Relaxed structures from a DFT study of interstitial O at the Σ5 (210)[001] symmetric tilt grain boundary in CsCl-type RuAl

They can include metastable forms and reference structures, such as a clean host or a free molecule. Learned potentials proposed many of the starting structures, and made any amorphous part.

A bicrystal and its third vector (Al102ORu102), relaxed in r2SCAN:
205
Lattice="8.9491 0 0 0 13.3405 0.0148 0 0.0257 23.1719" pbc="T T T"
Al 1.492 8.792 0.236
Al 4.474 8.787 0.234
Al 7.459 8.787 0.234
Ru -0.001 10.862 0.199
Ru 2.984 10.862 0.199
Ru 5.966 10.86 0.198
Al 1.492 2.017 0.324
Al 4.473 2.019 0.325
Al 7.46 2.019 0.325
Ru 0.001 4.006 0.524
Ru 2.982 4.006 0.524
Ru 5.966 4.007 0.521
Al 1.492 5.799 1.627
Al 4.475 5.799 1.628
Al 7.458 5.799 1.628
Al 1.492 12.46 1.628
Al 4.474 12.46 1.627
Al 7.459 12.46 1.627
Ru 0.001 1.169 2.049
Ru 2.983 1.169 2.049
Ru 5.966 1.168 2.044
Ru 0.001 7.881 1.981
Ru 2.982 7.881 1.981
Ru 5.966 7.881 1.98
Al 1.492 3.217 2.718
Al 4.475 3.217 2.718
Al 7.457 3.217 2.718
Al 1.491 9.862 2.731
Al 4.475 9.862 2.727
Al 7.458 9.862 2.728
Ru 0 5.163 3.469
Ru 2.983 5.164 3.469
Ru 5.966 5.164 3.469
Ru 0 11.798 3.459
Ru 2.984 11.797 3.459
Ru 5.966 11.799 3.456
Al 1.492 0.496 4.089
Al 4.474 0.501 4.081
Al 7.458 0.501 4.081
Al 1.492 7.201 4.054
Al 4.474 7.2 4.053
Al 7.458 7.2 4.053
Ru 0.001 2.49 4.714
Ru 2.982 2.49 4.714
Ru 5.966 2.49 4.713
Ru -0.001 9.167 4.721
Ru 2.984 9.168 4.721
Ru 5.966 9.167 4.718
Al 1.492 4.458 5.457
Al 4.472 4.456 5.457
Al 7.46 4.456 5.458
Al 1.492 11.109 5.511
Al 4.48 11.109 5.512
Al 7.453 11.109 5.511
Ru 5.966 6.504 6.049
Ru 0 6.506 6.052
Ru 2.982 6.506 6.052
Ru 2.992 13.139 6.061
Ru 5.966 13.146 6.057
Ru 8.941 13.139 6.062
Al 1.492 1.816 6.715
Al 4.469 1.824 6.714
Al 7.464 1.825 6.714
Al 1.492 8.492 6.702
Al 4.482 8.49 6.701
Al 7.45 8.49 6.701
Ru 5.966 3.804 7.449
Ru 0.007 3.801 7.455
Ru 2.976 3.801 7.456
Ru 2.993 10.389 7.536
Ru 8.939 10.389 7.536
Ru 5.966 10.403 7.551
Al 1.492 5.84 7.976
Al 4.473 5.828 7.969
Al 7.459 5.828 7.969
Al 1.492 12.518 7.981
Al 4.514 12.513 8.013
Al 7.419 12.513 8.013
Ru 5.966 1.192 8.738
Ru 0.009 1.163 8.753
Ru 2.975 1.162 8.752
Ru 2.996 7.8 8.807
Ru 5.965 7.789 8.816
Ru 8.935 7.799 8.807
Al 1.492 3.091 9.505
Al 4.47 3.102 9.479
Al 7.462 3.102 9.479
Al 1.492 9.667 9.68
Al 4.514 9.705 9.745
Al 7.418 9.705 9.744
Ru 5.966 5.204 9.949
Ru 2.99 11.789 9.91
Ru 8.942 11.788 9.909
Ru 0.001 5.207 9.956
Ru 2.984 5.207 9.957
Ru 5.966 11.86 10.075
Al 4.474 0.569 10.605
Al 7.459 0.569 10.605
Al 1.492 0.532 10.654
Ru 1.491 7.168 10.803
Ru 4.469 7.165 10.811
Ru 7.462 7.165 10.811
Ru 3.016 2.579 11.738
Ru 8.916 2.579 11.738
Ru 5.966 2.501 11.782
Al 1.492 4.602 11.83
Al 4.497 4.604 11.819
Al 7.436 4.605 11.819
Al 1.491 11.29 11.803
Al 4.396 11.425 11.915
Al 7.536 11.426 11.914
Ru 2.986 9.378 12.112
Ru 5.966 9.446 12.126
Ru 8.945 9.378 12.112
O 1.492 12.992 12.393
Al 4.447 0.912 13.216
Al 7.484 0.912 13.216
Al 1.491 1.219 13.218
Al 1.492 7.572 13.208
Al 4.498 7.598 13.206
Al 7.435 7.598 13.207
Ru 2.994 5.511 13.567
Ru 5.966 5.509 13.586
Ru 8.939 5.511 13.567
Ru 5.966 12.219 13.65
Ru 0.025 12.177 13.802
Ru 2.957 12.176 13.802
Al 4.473 3.533 14.328
Al 7.459 3.533 14.328
Al 1.491 10.097 14.299
Al 4.488 10.161 14.31
Al 7.444 10.161 14.31
Al 1.492 3.607 14.407
Ru 5.966 1.594 15.041
Ru 2.987 1.601 15.072
Ru 8.944 1.601 15.072
Ru 2.99 8.207 15.06
Ru 5.966 8.22 15.073
Ru 8.942 8.207 15.06
Al 1.492 6.188 15.656
Al 4.477 6.184 15.655
Al 7.456 6.184 15.655
Al 4.492 12.902 15.725
Al 7.44 12.902 15.724
Al 1.491 12.956 15.783
Ru 2.995 4.225 16.346
Ru 5.966 4.22 16.327
Ru 8.938 4.225 16.345
Ru 0.023 10.893 16.311
Ru 2.96 10.893 16.311
Ru 5.966 10.893 16.322
Al 1.491 2.284 17.139
Al 4.486 2.278 17.128
Al 7.447 2.278 17.128
Al 1.492 8.902 17.056
Al 4.469 8.928 17.052
Al 7.464 8.928 17.052
Ru 2.992 0.265 17.708
Ru 5.966 0.255 17.699
Ru 8.939 0.265 17.707
Ru 2.986 6.876 17.66
Ru 5.967 6.881 17.658
Ru 8.947 6.876 17.66
Al 1.492 4.891 18.32
Al 4.484 4.892 18.322
Al 7.45 4.892 18.323
Al 1.492 11.574 18.331
Al 4.47 11.567 18.308
Al 7.462 11.567 18.308
Ru 5.967 9.588 19.047
Ru 2.99 9.585 19.051
Ru 8.943 9.585 19.051
Ru 2.986 2.989 19.166
Ru 5.966 2.985 19.167
Ru 8.947 2.989 19.166
Al 1.492 7.561 19.573
Al 4.477 7.557 19.575
Al 7.456 7.557 19.575
Al 1.492 0.909 19.658
Al 4.478 0.908 19.662
Al 7.454 0.908 19.662
Ru 2.985 12.219 20.343
Ru 5.966 12.219 20.338
Ru 8.948 12.22 20.343
Ru 0.002 5.6 20.425
Ru 2.982 5.601 20.425
Ru 5.966 5.6 20.429
Al 1.492 10.307 21.071
Al 4.478 10.31 21.077
Al 7.455 10.31 21.078
Al 1.492 3.675 21.299
Al 4.475 3.676 21.301
Al 7.458 3.676 21.301
Ru 0.003 8.212 21.554
Ru 2.98 8.212 21.554
Ru 5.966 8.211 21.553
Ru 0 1.545 21.666
Ru 2.983 1.545 21.666
Ru 5.966 1.546 21.67
Al 1.492 12.837 22.208
Al 4.477 12.839 22.207
Al 7.456 12.839 22.207
Ru 1.492 6.248 22.402
Ru 4.472 6.247 22.403
Ru 7.461 6.247 22.403
